Relaxed crystal structures

BeMnSiO4 (I-4), relaxed in r2SCAN+U:
{"group": "I-4", "cell": {"a": 4.537, "c": 7.421}, "sites": [["Si", "2a", 0, 0, 0], ["Mn", "2d", 0, 0.5, 0.75], ["Be", "2c", 0, 0.5, 0.25], ["O", "8g", 0.1619, 0.2435, 0.1273]]}
